Relaxed structures: Fddd RuGa2(001) on Pnma BaBr2(001)

2 cells of RuGa2(001) on 1 of BaBr2(001), with [100] along [010]; the film is strained by +4.8% and +1.0% in the plane and −1.7% along its normal. The learned potential PET-MAD placed the film on the substrate, for up to three pairs of terminations. DFT then relaxed up to 6 Å on each side of the interface, with the rest of the substrate held and the rest of the film rigid, and the same atoms of each slab alone.

The interface (8 Ba, 16 Br, 44 Ga and 22 Ru atoms), relaxed in r2SCAN+rVV10:
90
Lattice="4.9392 0 0 0 8.2412 0 0 0 56" pbc="T T F"
Br 3.7 8.108 7.041
Br 1.228 2.95 7.812
Ba 1.229 6.218 7.798
Br 3.701 5.208 9.5
Ba 3.692 2.001 9.778
Br 1.23 8 10.473
Br 1.235 3.889 12.023
Ba 3.704 6.171 12.538
Br 3.704 1.186 13.023
Br 1.235 7.056 14.408
Ba 1.235 2.07 14.893
Br 3.704 4.352 15.409
Br 3.704 0.231 16.985
Ba 1.235 6.19 17.5
Br 1.235 2.935 17.985
Br 3.704 5.306 19.37
Ba 3.704 2.051 19.855
Br 1.235 8.01 20.371
Br 1.21 4.003 21.878
Ba 3.695 6.217 22.555
Br 3.653 1.13 22.876
Ba 1.157 2.155 24.594
Br 1.232 7.153 24.749
Br 3.594 4.19 25.094
Ga 3.865 0.745 27.451
Ru 3.898 3.291 27.626
Ga 1.156 4.845 27.633
Ga 3.665 6.328 27.614
Ru 1.229 7.452 27.602
Ga 1.342 1.981 27.713
Ru 0.021 1.313 29.741
Ru 2.528 5.457 29.711
Ga 2.558 8.178 29.661
Ga 2.595 2.809 29.752
Ga 0.059 4.006 29.77
Ga 0.1 6.874 29.765
Ga 1.313 0.682 31.841
Ru 3.749 7.514 31.85
Ga 3.77 1.956 31.877
Ru 1.301 3.386 31.863
Ga 3.762 4.835 31.863
Ga 1.315 6.08 31.87
Ru 2.529 1.331 33.983
Ga 0.062 2.756 33.986
Ga 2.532 4.024 33.983
Ru 0.06 5.452 33.983
Ga 2.531 6.876 33.986
Ga 0.063 8.145 33.983
Ga 3.762 0.695 36.113
Ga 1.299 1.964 36.116
Ru 3.765 3.391 36.113
Ga 1.293 4.816 36.113
Ga 3.769 6.085 36.116
Ru 1.295 7.512 36.113
Ru 0.06 1.331 38.242
Ga 2.531 2.756 38.245
Ga 0.063 4.024 38.243
Ru 2.529 5.452 38.242
Ga 0.062 6.876 38.245
Ga 2.532 8.145 38.243
Ga 1.293 0.695 40.372
Ga 3.769 1.964 40.376
Ru 1.295 3.391 40.372
Ga 3.762 4.816 40.372
Ga 1.299 6.085 40.376
Ru 3.765 7.512 40.372
Ru 2.529 1.331 42.502
Ga 0.062 2.756 42.505
Ga 2.532 4.024 42.502
Ru 0.06 5.452 42.502
Ga 2.531 6.876 42.505
Ga 0.063 8.145 42.502
Ga 3.757 0.694 44.63
Ga 1.307 1.963 44.634
Ru 3.764 3.39 44.599
Ga 1.287 4.815 44.63
Ga 3.777 6.083 44.634
Ru 1.294 7.511 44.599
Ru 0.061 1.326 46.697
Ru 2.531 5.447 46.697
Ga 2.551 2.749 46.779
Ga 0.043 4.025 46.773
Ga 0.081 6.869 46.779
Ga 2.513 8.146 46.773
Ru 1.295 3.39 48.785
Ru 3.765 7.511 48.785
Ga 1.262 0.686 48.986
Ga 3.818 1.976 48.991
Ga 3.732 4.807 48.986
Ga 1.349 6.097 48.991

The strained slab of Fddd RuGa2(001) alone (44 Ga and 22 Ru atoms), relaxed in r2SCAN+rVV10:
66
Lattice="4.9392 0 0 0 8.2412 0 0 0 35.84" pbc="T T F"
Ga 3.895 0.762 7.228
Ga 1.417 4.875 7.235
Ga 1.409 1.935 7.271
Ga 3.867 6.069 7.277
Ru 3.615 3.45 7.397
Ru 1.146 7.562 7.397
Ga 0.035 4.111 9.395
Ga 2.513 8.232 9.39
Ru 0.024 1.429 9.456
Ga 2.47 2.843 9.488
Ru 2.49 5.549 9.46
Ga 0.009 6.961 9.492
Ga 1.28 0.78 11.557
Ga 3.751 2.057 11.585
Ru 1.236 3.495 11.58
Ga 3.748 4.902 11.559
Ga 1.281 6.177 11.588
Ru 3.706 7.617 11.58
Ga 0.02 0.006 13.699
Ru 2.487 1.433 13.699
Ga 0.019 2.858 13.702
Ga 2.489 4.127 13.699
Ru 0.017 5.554 13.699
Ga 2.488 6.979 13.702
Ga 3.72 0.797 15.829
Ga 1.257 2.066 15.832
Ru 3.722 3.494 15.829
Ga 1.25 4.918 15.829
Ga 3.726 6.187 15.832
Ru 1.252 7.614 15.829
Ga 2.489 0.006 17.959
Ru 0.017 1.433 17.958
Ga 2.488 2.858 17.962
Ga 0.02 4.127 17.959
Ru 2.487 5.554 17.958
Ga 0.019 6.979 17.962
Ga 1.25 0.797 20.088
Ga 3.726 2.066 20.091
Ru 1.252 3.494 20.088
Ga 3.72 4.918 20.088
Ga 1.257 6.187 20.091
Ru 3.722 7.614 20.088
Ga 0.02 0.006 22.218
Ru 2.487 1.433 22.218
Ga 0.019 2.858 22.221
Ga 2.489 4.127 22.218
Ru 0.017 5.554 22.218
Ga 2.488 6.979 22.221
Ga 3.714 0.796 24.346
Ga 1.264 2.065 24.35
Ru 3.721 3.493 24.315
Ga 1.244 4.917 24.346
Ga 3.734 6.185 24.35
Ru 1.251 7.613 24.315
Ru 0.018 1.428 26.413
Ru 2.488 5.549 26.413
Ga 2.47 0.007 26.489
Ga 2.508 2.851 26.495
Ga 0 4.127 26.489
Ga 0.038 6.972 26.495
Ru 1.253 3.493 28.501
Ru 3.722 7.613 28.501
Ga 1.22 0.788 28.702
Ga 3.776 2.078 28.707
Ga 3.689 4.909 28.702
Ga 1.306 6.199 28.707
